Relaxed structures: amorphous In56Hf28Zn16 oxide

A learned potential made each cell by melting and quenching, and DFT then relaxed it at 0 K.

A cell of the glass, with its volume free (Hf11In22O61Zn6), relaxed in r2SCAN+rVV10:
100
Lattice="10.847 0 0 0 10.847 0 0 0 10.847" pbc="T T T"
O 3.696 10.755 0.109
O 6.366 1.505 0.235
O 9.448 4.834 0.435
O 3.956 4.965 0.482
Hf 10.712 6.461 0.667
O 6.863 4.285 0.83
Hf 7.65 8.259 0.79
In 10.58 3.107 0.862
O 9.002 1.722 0.954
O 1.165 7.966 1.015
O 8.791 9.982 0.96
O 1.247 4.685 1.33
O 1.15 1.58 1.426
O 5.857 7.247 1.43
In 10.52 0.025 1.568
Hf 5.054 0.584 1.554
O 3.946 2.313 1.555
O 3.43 8.34 1.685
Zn 7.552 2.684 1.885
O 6.344 9.771 2.058
In 3.351 4.254 2.33
O 8.267 7.16 2.443
In 6.829 5.52 2.704
O 0.023 6.578 2.765
O 1.102 10.048 2.872
O 6.271 1.5 3.031
O 10.179 3.371 2.975
Hf 4.977 8.499 2.952
Hf 1.745 7.993 3.081
O 3.955 10.76 3.1
In 2.252 1.201 3.173
O 5.093 4.331 3.436
Hf 0.674 4.728 3.398
O 7.568 3.718 3.639
O 2.511 5.971 3.569
O 9.542 0.589 3.65
O 2.093 3.261 3.773
In 7.431 10.696 3.92
O 5.752 6.898 3.965
In 9.458 7.396 4.199
O 3.346 8.422 4.322
In 9.081 2.51 4.516
Hf 5.713 2.807 4.684
O 0.431 8.288 4.701
O 5.825 9.51 4.705
Zn 4.187 6.018 4.751
In 0.076 10.328 4.894
O 8.53 9.195 4.977
O 1.943 0.483 5.176
O 10.801 5.112 5.237
In 3.935 10.341 5.28
O 7.346 1.469 5.394
O 8.186 6.372 5.44
O 4.363 1.593 5.64
In 6.657 7.792 5.724
O 3.85 4.383 5.855
In 1.852 4.709 6.089
O 6.466 3.817 6.28
Zn 9.075 5.013 6.409
O 9.31 3.069 6.53
O 5.001 6.817 6.616
Zn 2.612 1.673 6.706
O 10.271 0.15 6.797
O 1.78 6.605 6.889
Zn 8.657 9.878 6.886
O 1.419 3.121 7.229
O 4.091 9.644 7.242
In 7.409 2.376 7.444
In 5.072 4.865 7.467
O 7.176 8.748 7.52
In 3.37 7.694 7.722
O 9.915 8.602 7.967
In 10.555 2.304 8.138
In 0.202 6.896 8.145
O 1.764 0.679 8.253
O 9.126 5.761 8.284
O 6.995 0.639 8.445
In 5.652 9.818 8.58
Hf 0.362 10.146 8.6
Zn 8.273 7.648 8.746
O 3.746 5.783 8.841
O 1.683 8.543 8.892
O 6.255 4.058 8.999
O 8.651 2.942 9.149
O 9.774 0.52 9.32
O 3.554 2.804 9.505
O 4.251 8.367 9.671
O 0.875 5.962 9.834
O 0.772 2.938 9.895
In 2.324 4.499 9.877
Hf 8.049 4.779 9.861
O 7.026 6.666 9.987
O 6.944 9.579 10.196
Hf 8.04 0.53 10.332
In 2.24 1.364 10.308
In 4.982 6.585 10.491
O 9.33 7.584 10.622
O 0.988 10.352 10.613
In 5.203 3.256 10.688
Hf 2.568 9.019 10.786

A cell of the glass, with its volume free (Hf11In22O61Zn6), relaxed in r2SCAN+rVV10:
100
Lattice="10.9243 0 0 0 10.9243 0 0 0 10.9243" pbc="T T T"
O 9.412 5.213 0.019
O 2.999 9.667 0.093
In 0.372 6.155 0.179
O 8.515 9.983 0.296
Hf 6.698 8.764 0.459
Hf 5.795 3.65 0.557
In 3.903 0.458 0.732
O 8.201 7.41 0.744
O 0.203 10.642 0.834
Hf 3.699 6.103 0.912
O 5.195 7.523 0.995
O 1.901 5.013 1.156
O 2.435 2.007 1.542
Hf 0.483 1.502 1.571
In 1.639 9.078 1.62
O 9.946 2.863 1.706
O 7.323 3.955 1.731
O 5.15 1.878 1.765
O 4.616 4.597 2.002
In 8.65 5.772 2.092
O 2.794 7.361 2.213
O 10.656 6.412 2.366
O 6.539 9.466 2.446
In 9.187 9.629 2.407
O 8.567 0.666 2.711
O 3.487 10.245 2.685
In 6.498 0.64 2.821
In 4.594 8.434 2.784
In 3.446 3.114 3.039
O 6.803 6.423 3.038
O 0.199 9.262 3.083
Zn 1.366 5.623 3.165
O 0.156 1.494 3.62
Hf 9.195 2.468 3.592
In 6.529 4.475 3.768
O 8.801 4.48 3.882
O 1.699 3.909 3.985
O 8.729 8.184 3.958
O 7.132 2.336 4.165
In 10.766 7.725 4.467
O 4.724 3.879 4.57
O 5.697 0.083 4.698
O 2.964 1.783 4.743
O 1.683 6.835 4.692
O 4.921 7.944 4.748
In 3.66 10.798 4.743
Hf 6.956 7.526 4.769
Hf 1.079 2.435 5.261
O 10.053 2.974 5.583
O 7.053 5.75 5.609
O 8.555 0.501 5.833
O 2.575 9.555 5.851
Hf 6.72 1.298 5.982
In 3.157 7.516 5.992
In 8.844 4.774 6.102
O 10.479 8.969 6.201
Hf 3.95 3.6 6.346
O 10.522 5.997 6.31
O 7.262 8.602 6.489
Zn 8.788 9.716 6.738
O 4.811 1.794 6.764
O 7.72 2.906 6.783
O 3.338 5.533 6.836
Zn 0.999 10.102 6.794
O 1.968 3.389 6.853
O 0.665 1.127 7.007
In 9.545 1.605 7.368
In 1.305 5.359 7.424
Zn 10.573 7.563 7.533
O 5.271 4.152 7.772
O 1.63 7.522 7.788
O 4.368 7.71 7.8
O 6.623 0.248 7.92
In 5.874 9.113 7.921
O 8.447 5.262 8.168
O 4.042 10.092 8.476
O 9.254 10.671 8.546
In 7.132 3.682 8.617
In 4.783 1.084 8.724
In 4.587 5.838 8.72
O 1.158 10.038 8.819
Zn 1.373 1.028 9.002
O 9.638 7.718 9.147
Hf 2.722 8.684 9.198
O 8.792 2.37 9.287
O 0.975 4.872 9.423
O 6.745 7.981 9.479
Hf 8.183 6.482 9.75
In 7.692 0.558 9.847
O 3.113 1.637 9.81
O 6.169 2.253 9.975
O 3.292 6.88 10.042
In 10.338 9.528 10.028
O 6.533 5.148 10.166
O 0.523 2.19 10.447
O 4.082 4.419 10.424
In 2.205 3.503 10.49
Zn 9.808 3.348 10.628
O 0.901 8.102 10.768
O 5.867 10.59 10.752

A cell of the glass, with its volume free (Hf11In22O62Zn7), relaxed in r2SCAN+rVV10:
102
Lattice="10.8385 0 0 0 10.8385 0 0 0 10.8385" pbc="T T T"
In 0.261 5.215 0.366
O 0.685 9.851 0.437
O 9.322 0.652 0.596
In 5.769 10.101 0.758
In 8.293 2.425 0.928
O 4.821 6.888 0.857
O 6.475 1.223 1.137
Hf 5.701 5.051 1.13
Hf 8.679 7.504 1.138
In 2.122 8.496 1.065
O 1.57 1.208 1.283
Zn 2.778 2.702 1.538
O 4.639 3.406 1.515
O 1.745 4.402 1.732
O 7.044 8.849 1.735
O 9.727 3.811 1.76
O 7.344 6.161 1.827
O 3.965 9.375 1.838
O 10.245 6.431 2.035
In 10.759 0.231 2.117
O 7.043 3.503 2.563
O 9.528 8.795 2.554
O 1.999 7.178 2.75
In 5.052 7.749 2.753
O 3.708 1.407 2.937
Zn 2.914 5.449 2.898
In 5.703 2.014 3.133
O 4.846 5.648 3.076
In 0.361 4.004 3.246
In 8.384 4.971 3.184
O 1.128 9.628 3.18
In 7.887 9.967 3.433
Hf 0.178 7.701 3.517
In 3.049 10.374 3.52
O 9.229 0.78 3.566
O 0.735 2.074 3.836
O 6.071 0.08 3.959
O 6.391 8.199 4.24
Zn 2.614 2.176 4.386
O 3.052 4.02 4.373
O 3.807 8.619 4.46
O 9.296 6.637 4.58
O 9.233 3.758 4.742
O 0.766 5.466 4.694
Zn 4.957 4.768 4.822
O 7.018 5.408 4.992
Hf 10.038 1.794 5.16
O 5.75 2.915 5.379
O 8.368 9.243 5.354
O 0.536 7.987 5.523
In 5.346 9.627 5.54
O 3.136 0.746 5.555
Hf 7.554 7.334 5.553
In 2.649 7.565 5.958
O 0.021 0.226 6.062
Hf 7.529 3.737 6.087
In 2.192 4.457 6.247
O 3.969 5.935 6.154
Hf 10.35 5.951 6.295
O 8.38 1.895 6.437
O 0.527 3.016 6.475
In 9.963 9.277 6.638
In 4.51 1.803 7.014
O 3.262 9.244 6.958
O 6.284 7.868 7.075
In 1.755 10.802 7.104
O 8.99 7.344 7.209
O 5.67 10.745 7.217
O 1.29 6.212 7.278
O 9.214 4.638 7.392
O 3.478 3.542 7.534
O 6.66 4.622 7.639
In 5.076 5.901 8.044
In 7.472 0.955 8.083
O 0.519 9.196 8.198
O 8.625 10.121 8.235
O 3.229 0.598 8.349
In 10.661 2.82 8.437
O 5.936 2.161 8.582
O 3.838 7.45 8.71
Hf 7.576 8.181 8.749
Hf 4.321 9.592 8.729
Zn 1.606 7.726 8.834
O 0.639 0.955 9.046
Hf 8.057 4.725 9.245
O 8.763 2.671 9.306
Zn 2.796 3.92 9.327
O 6.909 6.46 9.444
O 0.906 4.186 9.512
O 6.157 9.273 9.606
In 10.087 10.26 9.835
O 4.483 4.856 9.928
O 2.733 9.332 9.959
Hf 2.239 0.522 10.33
O 8.914 8.49 10.27
O 4.434 0.229 10.399
O 3.087 2.385 10.398
O 9.245 5.809 10.433
Zn 3.503 6.49 10.406
In 5.195 2.304 10.511
O 1.598 6.844 10.61
O 6.948 3.872 10.744

A cell of the glass, with its volume free (Hf11In22O61Zn6), relaxed in r2SCAN+rVV10:
100
Lattice="11.1113 0 0 0 11.1113 0 0 0 11.1113" pbc="T T T"
O 1.038 9.402 0.003
O 9.525 4.103 0.111
O 0.777 3.172 0.314
In 4.606 9.831 0.393
Hf 2.355 1.934 0.483
O 2.147 5.521 0.55
O 11.096 7.135 0.845
O 5.103 5.223 0.855
In 0.074 5.083 0.956
In 7.826 3.185 1.127
In 2.029 7.981 1.233
O 6.655 1.352 1.311
In 0.034 10.715 1.278
O 9.113 10.871 1.392
In 6.355 6.704 1.629
O 3.6 2.898 1.692
O 6.01 8.791 1.775
O 1.542 0.883 1.986
In 3.49 5.056 2.12
O 3.249 9.688 2.056
Zn 5.085 1.852 2.4
O 7.529 4.869 2.55
Zn 7.931 0.624 2.642
O 2.526 6.908 2.873
O 8.76 2.526 2.989
O 10.721 5.055 3.016
O 0.649 9.754 3.079
Zn 5.015 9.465 3.23
O 5.056 6.297 3.343
Hf 2.36 10.957 3.503
O 4.452 0.324 3.612
Hf 9.125 4.316 3.863
Zn 0.948 6.032 3.851
O 5.313 2.982 4.055
O 2.628 4.851 4.098
O 7.436 0.243 4.399
In 6.14 4.863 4.385
O 1.876 1.565 4.537
O 4.172 8.683 4.71
Hf 3.489 6.838 4.84
Zn 0.159 9.096 4.778
In 3.128 3.191 5.088
O 8.033 5.513 5.127
O 1.394 7.365 5.1
In 5.705 1.15 5.27
In 8.848 1.36 5.392
O 9.841 3.18 5.402
O 1.793 10.338 5.498
O 4.695 5.427 5.848
O 10.374 0.1 5.963
O 10.116 8.373 6.148
O 4.091 1.926 6.321
Hf 1.066 1.12 6.405
O 7.269 2.057 6.54
O 1.443 3.211 6.517
In 3.48 9.661 6.462
O 5.37 10.535 6.485
O 10.623 5.737 6.589
In 8.718 6.812 6.745
O 3.113 7.546 6.904
In 0.793 7.401 7.119
Hf 10.752 3.837 7.153
Zn 5.56 5.249 7.523
O 7.824 8.846 7.549
In 9.622 9.977 7.588
O 2.274 0.719 7.91
O 10.859 1.811 7.948
O 7.267 5.964 8.071
Hf 6.196 10.112 8.208
O 5.601 3.412 8.277
O 0.388 9.318 8.329
In 3.999 1.844 8.36
O 9.018 3.518 8.394
O 8.024 0.128 8.468
Hf 7.33 2.229 8.552
O 5.619 8.132 8.634
O 3.58 9.679 8.577
O 5.741 0.906 8.946
O 9.525 6.873 8.946
Hf 3.715 7.641 8.944
O 4.088 5.618 8.988
O 0.314 4.241 9.06
O 1.56 6.968 9.074
In 7.567 7.869 9.483
In 1.819 10.537 9.488
In 2.12 4.962 9.653
In 8.464 5.136 9.699
Hf 10.57 2.506 9.918
O 3.218 3.083 9.916
In 10.871 8.006 10.08
O 9.19 9.402 10.09
In 5.06 4.192 10.24
O 8.731 1.675 10.357
O 7.018 3.584 10.353
O 6.415 9.899 10.372
O 0.532 0.856 10.511
O 3.381 0.353 10.778
Hf 8.112 10.92 10.751
O 3.616 8.07 10.896
O 7.566 6.583 11.058

A cell of the glass, with its volume free (Hf11In22O61Zn6), relaxed in r2SCAN+rVV10:
100
Lattice="10.8034 0 0 0 10.8034 0 0 0 10.8034" pbc="T T T"
O 7.855 9.703 0.043
O 3.115 0.753 0.122
O 1.365 2.775 0.14
Zn 5.245 4.604 0.106
O 1.159 5.415 0.358
Hf 7.78 5.815 0.567
O 2.503 8.693 0.706
Zn 4.662 7.37 0.823
O 9.132 2.043 0.955
In 10.592 3.798 1.148
O 6.559 7.209 1.159
O 4.87 9.742 1.264
In 9.472 10.713 1.325
In 3.045 2.281 1.587
O 6.434 4.409 1.604
In 1.984 6.837 1.729
O 10.434 8.776 1.673
In 6.921 2.207 1.83
In 6.76 9.146 1.811
O 8.951 5.754 2.277
O 4.949 1.965 2.393
Zn 3.322 9.906 2.362
O 7.572 0.221 2.455
O 3.903 6.764 2.482
O 2.879 4.06 2.751
O 0.166 3.575 3.113
O 10.324 0.436 3.163
O 2.587 0.752 3.171
In 4.777 4.972 3.192
In 9.683 7.539 3.155
O 0.842 6.304 3.351
O 7.967 2.884 3.576
O 7.652 8.52 3.597
O 2.441 8.791 3.69
In 7.981 4.968 3.964
In 9.864 2.149 4.138
O 6.285 6.112 4.073
In 0.941 10.127 4.131
In 4.252 1.618 4.346
Hf 1.487 4.549 4.338
In 7.792 10.404 4.515
O 5.403 3.492 4.697
O 10.231 8.771 4.751
O 3.241 5.678 4.975
O 5.021 8.518 5.028
O 6.021 0.73 5.159
O 8.666 6.761 5.215
Hf 3.21 7.658 5.16
O 2.822 3.072 5.442
O 0.396 2.913 5.642
Hf 6.746 7.48 5.568
O 8.758 1.106 5.653
In 7.049 2.49 5.775
O 0.35 5.476 5.813
O 8.4 4.157 5.86
O 0.748 0.162 6.008
O 3.52 0.512 6.128
O 1.516 7.937 6.225
In 4.34 4.304 6.338
Hf 10.344 7.388 6.272
O 7.2 9.398 6.286
Hf 1.929 1.665 6.635
In 5.166 10.08 6.633
O 5.762 5.867 6.675
Hf 10.301 4.068 7.065
In 9.803 0.121 7.227
O 3.919 8.068 7.299
O 5.823 3.091 7.459
O 9.788 8.851 7.628
O 9.471 5.99 7.715
In 7.474 5.09 7.75
O 6.897 7.465 7.896
Zn 2.01 8.511 7.984
O 0.281 1.67 8.1
O 8.678 3.366 8.097
O 3.594 5.126 8.1
O 2.771 2.337 8.432
Hf 4.937 6.728 8.536
O 0.8 4.468 8.557
O 8.365 0.452 8.681
O 5.121 0.007 8.777
O 2.303 10.216 8.868
In 4.847 2.119 9.032
In 8.239 8.595 9.013
O 0.989 7.631 9.335
O 6.496 5.42 9.623
In 10.514 6.046 9.601
Hf 1.425 1.092 9.729
Hf 2.493 4.466 9.703
Zn 6.788 0.085 9.795
In 8.611 2.306 9.773
O 5.026 8.258 9.827
Hf 3.798 9.785 10.234
O 6.568 1.975 10.43
O 3.826 5.98 10.392
O 8.915 7.154 10.361
O 0.057 10.736 10.546
O 3.961 3.283 10.569
O 9.218 4.457 10.552
Zn 0.606 8.85 10.759

A cell of the glass, with its volume free (Hf11In22O62Zn7), relaxed in r2SCAN+rVV10:
102
Lattice="10.9471 0 0 0 10.9471 0 0 0 10.9471" pbc="T T T"
O 7.094 0.84 0.076
Zn 1.41 2.027 0.1
Hf 4.466 7.923 0.081
In 1.291 7.868 0.189
Hf 5.269 1.659 0.619
O 1.566 4.033 0.735
O 2.99 6.543 0.715
O 9.219 3.594 0.833
O 5.693 6.402 0.993
O 0.174 6.482 1.18
O 8.358 6.146 1.448
In 7.423 7.959 1.389
O 9.276 8.976 1.465
O 4.448 3.52 1.552
O 4.388 8.791 1.912
O 1.294 1.537 2.044
O 3.848 0.533 2.063
O 1.452 8.925 2.085
O 7.125 3.735 2.436
In 1.564 5.159 2.432
O 6.219 0.885 2.526
In 5.512 5.059 2.639
In 10.581 7.99 2.779
In 3.32 2.396 2.945
O 10.608 4.408 2.949
Hf 8.692 4.953 2.905
In 1.94 10.701 3.103
In 3.07 7.716 3.207
O 6.71 8.774 3.215
Hf 5.22 10.18 3.198
O 3.722 5.732 3.423
In 0.035 2.469 3.52
In 7.041 2.244 3.792
O 1.342 6.66 3.797
O 1.935 3.593 3.972
O 6.943 5.838 4.086
O 9.464 6.612 4.118
O 4.882 3.188 4.324
O 3.409 9.457 4.266
O 9.038 2.829 4.376
O 0.4 0.582 4.482
O 3.061 1.152 4.731
O 0.167 8.599 4.75
In 7.776 7.807 4.781
In 3.322 4.623 5.187
O 5.514 10.644 5.209
O 8.461 9.64 5.416
Hf 0.17 6.621 5.527
Zn 10.289 10.157 5.494
In 4.786 1.692 5.837
O 7.007 1.884 5.814
Zn 6.158 5.751 5.923
O 4.591 7.168 6.054
In 1.594 1.117 6.211
O 10.206 4.797 6.386
O 1.841 5.551 6.401
In 4.236 9.196 6.375
Hf 8.88 2.865 6.489
In 7.285 10.813 6.607
O 7.4 7.142 6.745
O 0.021 2.476 6.837
O 7.475 4.399 6.828
O 4.658 4.716 6.772
O 9.018 0.896 7.096
O 10.211 7.452 7.061
O 0.349 10.417 7.312
O 2.556 2.653 7.401
O 3.13 10.783 7.353
O 2.567 8.085 7.515
O 5.247 1.861 7.84
Hf 0.899 4.2 7.838
In 8.886 5.852 7.772
Hf 3.687 6.295 7.832
O 5.936 9.764 7.787
Zn 9.854 8.981 8.044
In 6.136 3.683 8.3
In 10.591 1.162 8.592
O 8.481 2.934 8.646
In 6.802 7.967 8.635
Hf 1.83 9.566 8.62
Hf 3.496 1.367 8.829
O 2.333 5.224 8.945
O 10.572 5.399 8.956
O 4.759 7.525 9.018
O 8.339 9.496 9.061
O 4.936 5.037 9.337
O 7.694 6.244 9.426
O 1.691 0.553 9.47
O 0.449 2.959 9.518
O 0.158 8.929 9.689
Zn 6.486 10.487 9.695
O 4.72 0.346 10.122
O 2.849 8.942 10.267
O 9.743 0.802 10.437
Hf 8.359 2.325 10.535
O 3.479 2.478 10.474
O 6.437 3.231 10.549
In 3.394 4.581 10.715
Zn 6.627 5.251 10.667
Zn 9.481 9.859 10.725
O 6.336 8.785 10.773
In 10.649 4.753 10.88
